Relaxed structures: Y4Ni2SnGe4

In Y4Ni2SnGe4, one Ge atom in 12 (8-fold site) was replaced by Ga or As. All runs used one cell of 33 atoms, in which the atoms and the lattice relaxed.

Y4Ni2SnGe4 (P-1), relaxed in r2SCAN:
{"group": "P-1", "cell": {"a": 4.244, "b": 7.06, "c": 8.017, "alpha": 108.11, "beta": 105.34, "gamma": 90.0}, "sites": [["Ge", "2i", 0.0664, 0.6579, 0.1331], ["Ge", "2i", 0.2084, 0.2772, 0.4165], ["Ni", "2i", 0.2164, 0.6411, 0.4333], ["Sn", "1a", 0, 0, 0], ["Y", "2i", 0.3456, 0.0609, 0.6914], ["Y", "2i", 0.4093, 0.6136, 0.8184]]}

Y4Ni2SnGe4 (P-1), relaxed in PBEsol:
{"group": "P-1", "cell": {"a": 4.201, "b": 7.014, "c": 7.922, "alpha": 108.32, "beta": 105.36, "gamma": 90.03}, "sites": [["Ge", "2i", 0.0688, 0.6579, 0.1376], ["Ge", "2i", 0.2065, 0.2688, 0.4122], ["Ni", "2i", 0.2182, 0.6273, 0.4376], ["Sn", "1a", 0, 0, 0], ["Y", "2i", 0.3443, 0.0601, 0.6895], ["Y", "2i", 0.4119, 0.617, 0.8236]]}

Y4Ni2SnGe4 (P-1), relaxed in HSE06:
{"group": "P-1", "cell": {"a": 4.263, "b": 7.027, "c": 7.981, "alpha": 108.22, "beta": 105.46, "gamma": 90.03}, "sites": [["Ge", "2i", 0.0665, 0.6593, 0.1324], ["Ge", "2i", 0.2073, 0.2791, 0.4138], ["Ni", "2i", 0.2168, 0.6472, 0.4346], ["Sn", "1a", 0, 0, 0], ["Y", "2i", 0.3454, 0.0602, 0.6913], ["Y", "2i", 0.4086, 0.6115, 0.8173]]}

Y4Ni2SnGe4 (P-1), relaxed in HISS:
{"group": "P-1", "cell": {"a": 4.26, "b": 7.004, "c": 7.946, "alpha": 108.3, "beta": 105.51, "gamma": 90.03}, "sites": [["Ge", "2i", 0.0662, 0.6592, 0.1314], ["Ge", "2i", 0.2069, 0.2788, 0.4129], ["Ni", "2i", 0.2167, 0.6488, 0.4344], ["Sn", "1a", 0, 0, 0], ["Y", "2i", 0.3455, 0.0601, 0.6916], ["Y", "2i", 0.4078, 0.6103, 0.8157]]}

Ga substituting for Ge (8-fold site) in Y4Ni2SnGe4 (P-1), 1 in 12, relaxed in r2SCAN:
33
Lattice="-2.2338 -4.2546 6.652 5.5009 2.1274 6.6771 -7.7337 6.3808 -0.0254" pbc="T T T"
Sn -0.013 0.003 0.014
Y -2.513 2.123 0.394
Ge -1.772 0 2.289
Ni -4.123 4.256 2.315
Y 0.549 2.13 2.593
Y -7.189 4.249 2.564
Y -2.786 2.142 4.058
Ni -5.839 2.126 4.305
Ga -0.459 -0.002 4.397
Ni 1.904 -0.002 4.361
Ge -0.454 4.25 4.382
Ge -4.826 0 4.765
Ge 2.896 2.126 4.783
Ge -4.833 4.256 4.759
Y -7.451 4.237 6.241
Y 0.282 2.143 6.264
Sn -2.202 -0.002 6.604
Sn -2.242 4.252 6.65
Y -4.752 2.122 7.049
Y 2.975 0.01 7.069
Ge 0.36 -0.001 8.541
Ge -7.381 2.124 8.527
Ge 0.369 4.256 8.539
Ge -4.001 0.001 8.901
Ge -4.012 4.255 8.91
Ni 1.377 2.128 8.989
Ni -6.361 4.248 8.98
Y -1.684 2.127 9.237
Y 2.711 -0.013 10.737
Y -5.011 2.126 10.719
Ni -0.34 0.005 10.979
Ge -2.69 4.256 11.037
Y -1.955 2.127 12.906

Ga substituting for Ge (8-fold site) in Y4Ni2SnGe4 (P-1), 1 in 12, relaxed in PBEsol:
33
Lattice="-2.2145 -4.2223 6.5834 5.4408 2.1115 6.6042 -7.6543 6.3327 -0.0207" pbc="T T T"
Sn -0.012 0.004 0.012
Y -2.496 2.105 0.388
Ge -1.761 0 2.259
Ni -4.095 4.224 2.303
Y -7.133 4.217 2.532
Y 0.526 2.113 2.557
Y -2.745 2.126 4.022
Ni -5.767 2.109 4.251
Ge -0.445 4.216 4.344
Ni -5.755 6.331 4.275
Ga -0.45 -0.002 4.358
Ge -4.764 0 4.724
Ge 2.879 2.11 4.74
Ge -4.771 4.224 4.717
Y 0.284 2.126 6.205
Y -7.369 4.206 6.185
Sn -2.186 -0.002 6.543
Sn -2.221 4.22 6.581
Y 2.933 0.009 6.989
Y -4.715 2.108 6.973
Ge 0.336 0 8.445
Ge -7.324 2.108 8.434
Ge 0.344 4.224 8.444
Ge -3.969 0.001 8.801
Ge -3.983 4.224 8.812
Ni 1.337 -2.115 8.922
Ni 1.341 2.112 8.909
Y -1.689 2.112 9.136
Y 2.692 -0.012 10.629
Y -4.948 2.109 10.614
Ni -0.326 0.005 10.853
Ge -2.663 4.227 10.932
Y -1.934 2.111 12.776

Ga substituting for Ge (8-fold site) in Y4Ni2SnGe4 (P-1), 1 in 12, relaxed in HSE06:
33
Lattice="-2.2363 -4.2691 6.6298 5.461 2.1359 6.6401 -7.6975 6.4052 -0.0086" pbc="T T T"
Sn -0.016 0.007 0.013
Y -2.506 2.13 0.393
Ge -1.769 0 2.274
Ni -4.116 4.272 2.307
Y 0.542 2.14 2.592
Y -7.161 4.264 2.577
Y -2.781 2.149 4.037
Ni -5.814 2.137 4.31
Ni -5.791 6.403 4.333
Ga -0.457 -0.001 4.388
Ge -0.46 4.265 4.371
Ge -4.79 0.002 4.761
Ge 2.898 2.133 4.765
Ge -4.795 4.274 4.759
Y 0.268 2.154 6.247
Y -7.428 4.251 6.24
Sn -2.208 -0.001 6.588
Sn -2.245 4.267 6.627
Y 2.941 0.01 7.031
Y -4.746 2.133 7.026
Ge 0.315 0.001 8.501
Ge -7.387 2.133 8.5
Ge 0.324 4.273 8.502
Ge -3.997 0.002 8.865
Ni 1.343 2.138 8.94
Ge -4.011 4.273 8.878
Ni -6.357 4.265 8.952
Y -1.694 2.138 9.219
Y 2.674 -0.01 10.677
Y -5.008 2.135 10.676
Ni -0.354 0.006 10.95
Ge -2.702 4.276 11.007
Y -1.97 2.137 12.863

Ga substituting for Ge (8-fold site) in Y4Ni2SnGe4 (P-1), 1 in 12, relaxed in HISS:
33
Lattice="-2.2334 -4.264 6.6098 5.4284 2.1336 6.6117 -7.6625 6.3983 0.0004" pbc="T T T"
Sn -0.017 0.007 0.014
Y -2.496 2.127 0.395
Ge -1.761 0 2.269
Ni -4.097 4.267 2.298
Y 0.545 2.137 2.59
Y -7.122 4.26 2.585
Y -2.781 2.148 4.02
Ni -5.793 2.134 4.306
Ni -5.77 6.397 4.332
Ga -0.465 0 4.373
Ge -0.467 4.261 4.355
Ge -4.766 0.003 4.76
Ge 2.886 2.132 4.75
Ge -4.772 4.269 4.753
Y 0.26 2.151 6.225
Y -7.401 4.247 6.227
Sn -2.205 -0.001 6.567
Sn -2.243 4.262 6.608
Y 2.92 0.01 7.004
Y -4.733 2.132 7.009
Ge 0.296 0.001 8.466
Ge -7.37 2.13 8.473
Ge 0.306 4.268 8.466
Ge -3.982 0.002 8.84
Ni 1.324 2.135 8.909
Ni -6.336 4.26 8.923
Ge -3.997 4.27 8.854
Y -1.688 2.137 9.197
Y 2.641 -0.01 10.632
Y -5.007 2.133 10.638
Ni -0.364 0.009 10.915
Ge -2.708 4.271 10.972
Y -1.977 2.136 12.822

As substituting for Ge (8-fold site) in Y4Ni2SnGe4 (P-1), 1 in 12, relaxed in r2SCAN:
33
Lattice="-2.3044 -4.2181 6.7476 5.4208 2.1107 6.6881 -7.7217 6.3244 0.0601" pbc="T T T"
Y -2.542 2.098 0.431
Ge -1.891 -0.006 2.298
Y -7.227 4.223 2.611
Ni -4.251 4.219 2.579
Ni -5.766 2.108 4.208
Y -2.791 2.093 4.184
Ni -5.726 6.323 4.177
Y -2.786 6.326 4.177
As -0.389 0.001 4.384
Ge -0.433 4.198 4.425
Ge 2.842 2.107 4.924
Ge -4.899 -0.001 4.985
Ge -4.882 4.212 4.975
Y 0.211 2.071 6.326
Y -7.515 4.259 6.371
Sn -2.292 4.208 6.746
Sn -2.384 0.001 6.825
Sn -10.017 2.114 6.791
Y 2.91 -0.017 7.119
Y -4.833 2.131 7.173
Ge 0.289 0.003 8.536
Ge -7.43 2.114 8.547
Ge 0.275 4.217 8.514
Ge -4.167 -0.001 9.082
Ge -4.161 4.221 9.093
Y -1.812 -2.118 9.31
Ni 1.165 -2.107 9.271
Y -1.816 2.112 9.339
Ni 1.158 2.117 9.297
Ni -0.351 -0.008 10.929
Y 2.626 0.014 10.875
Ge -2.736 4.237 11.17
Y -2.088 2.109 13.068

As substituting for Ge (8-fold site) in Y4Ni2SnGe4 (P-1), 1 in 12, relaxed in PBEsol:
33
Lattice="-2.2842 -4.179 6.6875 5.3561 2.0893 6.6215 -7.639 6.2667 0.0652" pbc="T T T"
Y -2.523 2.083 0.428
Ge -1.877 -0.005 2.27
Y 0.467 2.079 2.529
Y -7.17 4.186 2.585
Ni -4.229 4.177 2.575
Ni -5.665 6.264 4.141
Ni -5.687 2.089 4.158
Y -2.744 2.075 4.16
Y -2.745 6.267 4.152
As -0.396 0.001 4.356
Ge -0.426 4.162 4.392
Ge 2.822 2.087 4.888
Ge -4.82 4.172 4.945
Ge -4.835 0 4.953
Y 0.218 2.054 6.262
Y -7.426 4.217 6.316
Sn -9.913 2.095 6.738
Sn -2.276 4.169 6.688
Sn -2.351 0.001 6.755
Y 2.861 -0.016 7.05
Y -4.798 2.106 7.111
Ge 0.265 0.002 8.441
Ge 0.249 4.176 8.418
Ge -7.374 2.094 8.468
Ge -4.137 -0.001 8.998
Ge -4.131 4.18 9.002
Ni 1.127 -2.088 9.202
Y -1.821 2.09 9.238
Ni 1.118 2.096 9.221
Ni -0.335 -0.008 10.804
Y 2.61 0.014 10.784
Ge -2.708 4.192 11.075
Y -2.064 2.088 12.95

As substituting for Ge (8-fold site) in Y4Ni2SnGe4 (P-1), 1 in 12, relaxed in HSE06:
33
Lattice="-2.3073 -4.2489 6.6983 5.3874 2.1268 6.6259 -7.6904 6.3703 0.0735" pbc="T T T"
Y -2.534 2.117 0.427
Ge -1.848 -0.007 2.268
Ni -4.188 4.25 2.463
Y 0.5 2.117 2.564
Y -7.185 4.253 2.63
Y -2.801 2.108 4.131
Ni -5.804 2.12 4.3
Ni -5.785 6.369 4.263
As -0.45 0.003 4.364
Ge -0.471 4.231 4.408
Ge 2.852 2.121 4.834
Ge -4.859 -0.003 4.906
Ge -4.844 4.242 4.901
Y 0.209 2.089 6.278
Y -7.485 4.289 6.338
Sn -2.295 4.24 6.698
Sn -2.373 0.002 6.773
Sn -9.986 2.128 6.756
Y 2.879 -0.017 7.056
Y -4.832 2.142 7.122
Ge 0.246 0.007 8.507
Ge -7.439 2.129 8.538
Ge 0.232 4.25 8.499
Ge -4.136 -0.002 9.001
Ge -4.13 4.248 9.011
Ni 1.192 -2.117 9.084
Ni 1.193 2.133 9.111
Y -1.811 2.128 9.295
Y 2.586 0.014 10.759
Y -5.11 2.123 10.82
Ni -0.417 -0.01 10.952
Ge -2.778 4.269 11.105
Y -2.09 2.126 12.972

As substituting for Ge (8-fold site) in Y4Ni2SnGe4 (P-1), 1 in 12, relaxed in HISS:
33
Lattice="-2.3057 -4.2449 6.6779 5.3566 2.124 6.5961 -7.6578 6.3633 0.0819" pbc="T T T"
Y -2.521 2.111 0.428
Ge -1.835 -0.007 2.267
Ni -4.172 4.245 2.453
Y 0.505 2.116 2.561
Y -7.148 4.246 2.634
Y -2.804 2.106 4.113
As -0.46 0.003 4.344
Ni -5.785 2.116 4.297
Ni -5.768 6.36 4.257
Ge -0.48 4.227 4.39
Ge 2.838 2.118 4.819
Ge -4.838 -0.004 4.9
Ge -4.825 4.237 4.894
Y 0.197 2.086 6.257
Y -7.465 4.285 6.326
Sn -9.95 2.124 6.745
Sn -2.293 4.236 6.676
Sn -2.378 0.001 6.762
Y 2.862 -0.017 7.027
Y -4.819 2.141 7.102
Ge 0.232 0.007 8.474
Ge -7.423 2.126 8.51
Ge 0.216 4.244 8.463
Ni 1.179 -2.115 9.042
Ge -4.124 -0.003 8.975
Ge -4.117 4.242 8.986
Ni 1.181 2.131 9.074
Y -1.807 2.126 9.271
Y 2.553 0.012 10.712
Y -5.11 2.121 10.781
Ni -0.431 -0.011 10.921
Ge -2.785 4.265 11.069
Y -2.097 2.122 12.928
